Relaxed structures: P4/mmm NbIr(110) on P-43m Cu3VSe4(100)

4 cells of NbIr(110) on 2 of Cu3VSe4(100), with [1-10] along [011]; the film is strained by +1.7% and −2.8% in the plane and +1.1% along its normal. The learned potential PET-MAD placed the film on the substrate, for up to three pairs of terminations. DFT then relaxed up to 6 Å on each side of the interface, with the rest of the substrate held and the rest of the film rigid, and the same atoms of each slab alone.

The interface (24 Cu, 24 Ir, 24 Nb, 32 Se and 8 V atoms), relaxed in r2SCAN+rVV10:
112
Lattice="5.5464 5.5464 0 -5.5464 5.5464 0 0 0 46.08" pbc="T T F"
Cu 2.764 2.769 6.706
Se -1.466 4.08 7.799
Se 1.457 7.002 7.796
Se 1.376 1.379 7.853
Se -1.387 9.703 7.853
Cu -0.022 2.81 9.19
V 2.768 2.768 9.248
Cu -2.738 5.523 9.187
Cu 2.727 5.563 9.188
Cu 0.015 8.27 9.188
V 2.77 8.315 9.162
Se 4.125 6.958 10.543
Se 1.412 9.669 10.542
Se 1.412 4.126 10.565
Se -1.422 6.956 10.564
Cu -2.773 2.773 11.97
Cu 2.773 2.773 11.97
Se 1.415 1.415 13.386
Se -1.415 4.131 13.386
Se 4.131 4.131 13.386
Se 1.415 6.962 13.386
V -2.773 2.773 14.744
Cu 0 2.773 14.744
V 2.773 2.773 14.744
Cu -2.773 5.546 14.744
Cu 2.773 5.546 14.744
Cu 0 8.32 14.744
Se -1.415 1.415 16.102
Se -4.131 4.131 16.102
Se 1.415 4.131 16.102
Se -1.415 6.962 16.102
Cu -2.773 2.773 17.517
Cu 2.773 2.773 17.517
Se 1.415 1.415 18.932
Se -1.415 4.131 18.932
Se 4.131 4.131 18.932
Se 1.415 6.962 18.932
V -2.773 2.773 20.29
Cu 0 2.773 20.29
V 2.773 2.773 20.29
Cu -2.773 5.546 20.29
Cu 2.773 5.546 20.29
Cu 0 8.32 20.29
Se -1.415 1.415 21.648
Se -4.131 4.131 21.648
Se 1.415 4.131 21.648
Se -1.415 6.962 21.648
Cu 2.901 2.901 23.04
Cu 2.607 8.153 23.074
Se 1.453 1.452 24.218
Se -1.479 4.066 24.257
Se -1.403 9.688 24.65
Se 1.309 6.856 24.744
Cu -0.044 2.73 25.425
Cu -2.815 5.502 25.425
V 2.68 2.68 25.861
V 2.772 8.317 25.945
Cu 2.875 5.414 26.185
Cu -0.133 8.421 26.188
Se -1.098 1.436 27.095
Se -4.109 4.448 27.095
Cu 1.044 6.589 27.249
Se 1.139 3.886 27.295
Se -1.66 6.684 27.295
Nb 2.582 8.127 28.783
Nb -0.435 10.656 28.991
Nb 2.583 2.582 29.095
Ir 2.441 5.347 29.078
Ir -0.199 7.987 29.077
Ir -0.183 2.466 29.166
Nb -0.367 5.179 29.21
Ir -3.079 5.362 29.166
Ir 3.898 6.648 31.029
Ir 1.102 9.444 31.029
Nb 1.116 1.115 31.119
Nb -1.701 3.845 31.073
Ir 1.119 3.911 31.091
Nb 3.896 3.895 31.114
Ir -1.634 6.664 31.091
Nb 1.17 6.716 31.129
Ir -0.258 2.495 33.127
Ir -3.05 5.287 33.128
Nb -0.283 5.261 33.14
Ir 2.501 5.305 33.139
Ir -0.24 8.046 33.138
Nb -3.007 8.084 33.143
Nb 2.542 8.086 33.11
Nb -0.283 10.808 33.099
Nb 1.124 1.125 35.192
Nb -1.649 3.898 35.192
Ir 1.125 3.895 35.183
Nb 3.897 3.898 35.192
Ir -1.648 6.668 35.183
Nb 1.124 6.671 35.192
Ir 3.899 6.668 35.183
Ir 1.125 9.441 35.183
Ir -0.261 2.512 37.246
Ir -3.034 5.285 37.246
Nb -0.257 5.284 37.224
Ir 2.512 5.285 37.246
Nb -3.03 8.057 37.224
Ir -0.261 8.058 37.246
Nb 2.516 8.057 37.224
Nb -0.257 10.83 37.224
Ir 1.135 3.898 39.203
Ir -1.639 6.671 39.203
Ir 3.908 6.671 39.203
Ir 1.135 9.444 39.203
Nb 1.129 1.131 39.291
Nb -1.645 3.904 39.291
Nb 3.902 3.904 39.291
Nb 1.129 6.677 39.291

The strained slab of P4/mmm NbIr(110) alone (24 Ir and 24 Nb atoms), relaxed in r2SCAN+rVV10:
48
Lattice="5.5464 5.5464 0 -5.5464 5.5464 0 0 0 24" pbc="T T F"
Nb 2.273 2.341 6.909
Nb -0.265 5.254 6.9
Nb 5.231 5.297 6.901
Nb 2.319 7.834 6.909
Ir -0.444 2.476 6.999
Ir -3.069 5.101 7.001
Ir 2.489 5.089 6.99
Ir -0.423 8.003 7.009
Ir 1.016 3.786 8.942
Nb -4.527 6.553 8.945
Ir -1.757 6.558 8.936
Nb 1.015 6.556 8.95
Ir 3.79 6.559 8.942
Ir 1.017 9.332 8.937
Nb -1.759 3.795 9.013
Nb -1.748 9.329 9.012
Ir -0.378 2.407 10.996
Ir -3.135 5.164 10.998
Nb -0.34 5.203 10.978
Ir 2.414 5.162 10.996
Nb -3.172 7.914 10.973
Nb 2.374 7.915 10.975
Ir -0.377 7.952 10.997
Nb -0.338 10.748 10.976
Nb -1.757 3.786 13.046
Ir 1.018 3.783 13.036
Nb -4.53 6.559 13.046
Ir -1.755 6.556 13.036
Nb 1.016 6.559 13.046
Ir 3.791 6.556 13.036
Nb -1.757 9.333 13.046
Ir 1.018 9.33 13.036
Ir -0.368 2.4 15.1
Ir -3.142 5.173 15.1
Nb -0.365 5.172 15.078
Ir 2.405 5.173 15.1
Nb -3.138 7.946 15.078
Ir -0.368 7.947 15.1
Nb 2.409 7.946 15.078
Nb -0.365 10.719 15.078
Nb -1.752 3.792 17.144
Ir 1.027 3.786 17.057
Nb -4.525 6.565 17.144
Ir -1.746 6.559 17.057
Nb 1.021 6.565 17.144
Ir 3.8 6.559 17.057
Nb -1.752 9.339 17.144
Ir 1.027 9.333 17.057
